Relaxed point defects in GeSiSe3 (P21/c)

Each is one defect in a periodic cell, named by the atoms that it adds and removes. Nearby atoms may have rearranged, and its site needn't be the most stable one. Unless it was free, the lattice is the bulk crystal's, which may come from another functional.

One interstitial Se atom (Ge12Se37Si12, charge -3, atomic moments summing to 0.6 μB), loosely relaxed in r2SCAN+rVV10:
61
Lattice="0 10.1777 0 -9.1444 0 6.9064 3.8176 0 13.5838" pbc="T T T"
Se -0.313 6.966 0.322
Ge -1.267 3.996 1.846
Se -0.515 1.839 3.109
Si -3.203 7.173 3.437
Se -1.255 8.202 3.796
Se -2.864 5.084 4.215
Se -4.938 8.249 4.603
Ge -0.627 5.998 4.993
Ge -2.146 0.934 5.218
Se -4.796 2.08 5.343
Se 0.147 10.097 6.244
Se -7.495 0.053 6.304
Se -1.407 3.113 6.464
Si -4.145 8.275 6.771
Si 0.537 2.036 6.909
Si -6.823 2.616 6.914
Se -6.174 4.867 6.905
Se -2.377 6.976 7.224
Se -3.421 0.13 7.502
Se 1.559 7.126 7.942
Se -5.943 7.935 8.21
Ge -8.666 9.296 8.29
Ge -1.39 9.066 8.407
Ge -3.059 3.962 8.549
Se 1.388 2.139 9.058
Se -6.09 2.031 9.17
Se -0.962 5.136 9.52
Se -8.309 5.097 9.794
Se -2.219 1.887 9.877
Si 2.461 7.151 10.087
Si -4.985 7.31 10.196
Si -0.349 3.07 10.251
Si -7.739 2.971 10.422
Se -4.559 5.13 10.707
Se -3.029 8.309 10.653
Se 0.656 7.842 11.405
Se -6.728 8.075 11.498
Ge -2.406 6.016 11.762
Ge -3.868 0.965 12.028
Ge 3.278 0.923 12.124
Se 0.456 3.147 12.388
Se -6.915 3.01 12.595
Se -1.698 0 12.909
Se -3.212 3.165 13.253
Si 1.553 7.978 13.543
Si -1.25 2.11 13.552
Si -5.868 8.076 13.63
Se -3.955 6.981 14.077
Se -5.384 0.057 14.205
Se 1.911 10.122 14.214
Se -0.194 7.144 14.827
Ge -3.419 9.2 15.432
Se -0.339 2.069 15.645
Ge -4.724 4.152 15.665
Se -2.464 4.989 16.572
Se -4.048 1.901 16.781
Si -1.995 2.797 17.059
Se -5.038 8.597 17.359
Se -6.06 5.099 17.742
Ge -3.653 6.107 18.817
Se -5.301 3.088 20.26

One interstitial Ge atom (Ge13Se36Si12, charge +4), relaxed in r2SCAN+rVV10:
61
Lattice="0 10.1777 0 -9.1444 0 6.9064 3.8176 0 13.5838" pbc="T T T"
Ge -0.368 4.836 1.117
Ge 0.407 9.248 1.617
Ge -2.134 3.684 2.458
Se -0.575 1.913 3.1
Si -3.211 7.226 3.291
Se -1.281 8.304 3.691
Se -2.769 5.133 4.296
Se -4.904 8.174 4.53
Ge -0.547 6.331 5.169
Ge -2.265 0.984 5.445
Se -5.075 3.057 5.826
Se -0.01 10.153 6.173
Se -7.304 0.017 6.302
Se -1.426 3.164 6.552
Si -4.095 8.146 6.724
Si 0.511 2.067 6.926
Si -6.826 2.141 7.027
Se -2.182 7.005 7.166
Se -3.608 0.053 7.539
Se 1.512 7.293 7.885
Se -5.778 7.202 7.976
Ge -1.395 9.228 8.422
Ge -3.01 3.989 8.739
Se 1.442 2.101 9.044
Se -6.087 1.993 9.198
Se -0.879 5.104 9.622
Se -8.036 5.21 9.83
Se -2.165 1.817 9.932
Si 2.359 7.226 10.02
Si -4.946 7.214 10.16
Si -0.283 3.012 10.287
Si -7.742 3.006 10.429
Se -3.029 8.312 10.594
Se -4.503 5.095 10.872
Se 0.619 8.021 11.321
Se -6.685 8.162 11.384
Ge -2.333 6.074 11.798
Ge -3.792 0.929 12.057
Se 0.614 3.002 12.442
Se -6.935 3.018 12.566
Se -1.618 10.152 13.075
Se -3.083 3.22 13.24
Si 1.437 8.01 13.459
Si -1.159 2.132 13.583
Si -5.864 8.134 13.554
Se 3.549 7.048 13.717
Se -3.993 6.958 14.023
Se 2.077 10.099 14.076
Se -5.307 0.062 14.253
Se -0.143 6.921 14.711
Ge -3.2 9.162 15.186
Ge -4.662 4.047 15.359
Se -0.298 2.137 15.878
Se -2.532 5.114 16.371
Se -3.854 1.848 16.69
Si -2.076 3.074 17.256
Se -4.887 8.414 17.397
Se -6.139 5.142 17.551
Ge -3.944 6.094 18.453
Ge -5.613 0.52 18.589
Se -4.869 3.338 19.935

One interstitial Ge atom (Ge13Se36Si12, charge +3, atomic moments summing to 0.7 μB), loosely relaxed in r2SCAN+rVV10:
61
Lattice="0 10.1777 0 -9.1444 0 6.9064 3.8176 0 13.5838" pbc="T T T"
Se -0.188 7.169 0.17
Ge -0.29 4.963 1.192
Ge 0.345 9.449 1.677
Ge -2.234 3.693 2.18
Se -0.56 1.976 3.013
Si -3.196 7.186 3.321
Se -1.26 8.265 3.712
Se -2.715 5.069 4.195
Se -4.898 8.144 4.54
Ge -0.51 6.24 5.118
Ge -2.227 0.977 5.399
Se -5.055 2.991 5.767
Se 0.021 10.146 6.144
Se -7.347 0.073 6.334
Se -1.413 3.152 6.542
Si -4.05 8.115 6.714
Si 0.519 2.056 6.917
Si -6.814 2.198 7.027
Se -2.141 6.973 7.148
Se -3.557 0.024 7.515
Se 1.534 7.289 7.903
Se -5.741 7.182 7.965
Ge -1.339 9.167 8.374
Ge -3.001 4.022 8.743
Se 1.407 2.082 9.058
Se -6.04 2.042 9.182
Se -0.844 5.094 9.625
Se -2.214 1.842 9.929
Se -7.904 5.246 9.894
Si 2.369 7.266 10.048
Si -4.914 7.192 10.151
Si -0.317 2.993 10.319
Si -7.73 3.01 10.418
Se -2.99 8.283 10.555
Se 2.991 5.174 10.675
Se -4.467 5.091 10.908
Se 0.628 8.043 11.355
Se -6.628 8.186 11.383
Ge -2.289 6.097 11.793
Ge -3.882 0.959 12.054
Se 0.537 2.944 12.493
Se -6.909 2.986 12.564
Se -1.703 10.113 12.999
Se -3.148 3.169 13.29
Si 1.473 8.027 13.494
Si -5.846 8.144 13.564
Si -1.237 2.052 13.66
Se -3.958 6.994 14.028
Se 1.996 10.131 14.138
Se -5.323 0.075 14.261
Se -0.13 6.95 14.729
Ge -3.175 9.207 15.159
Ge -4.727 4.072 15.388
Se -0.5 1.885 15.932
Se -2.546 5.048 16.38
Se -4.04 1.875 16.739
Si -2.148 2.974 17.231
Se -4.87 8.447 17.39
Ge -3.943 6.072 18.476
Ge -5.63 0.522 18.561
Se -4.799 3.464 19.958
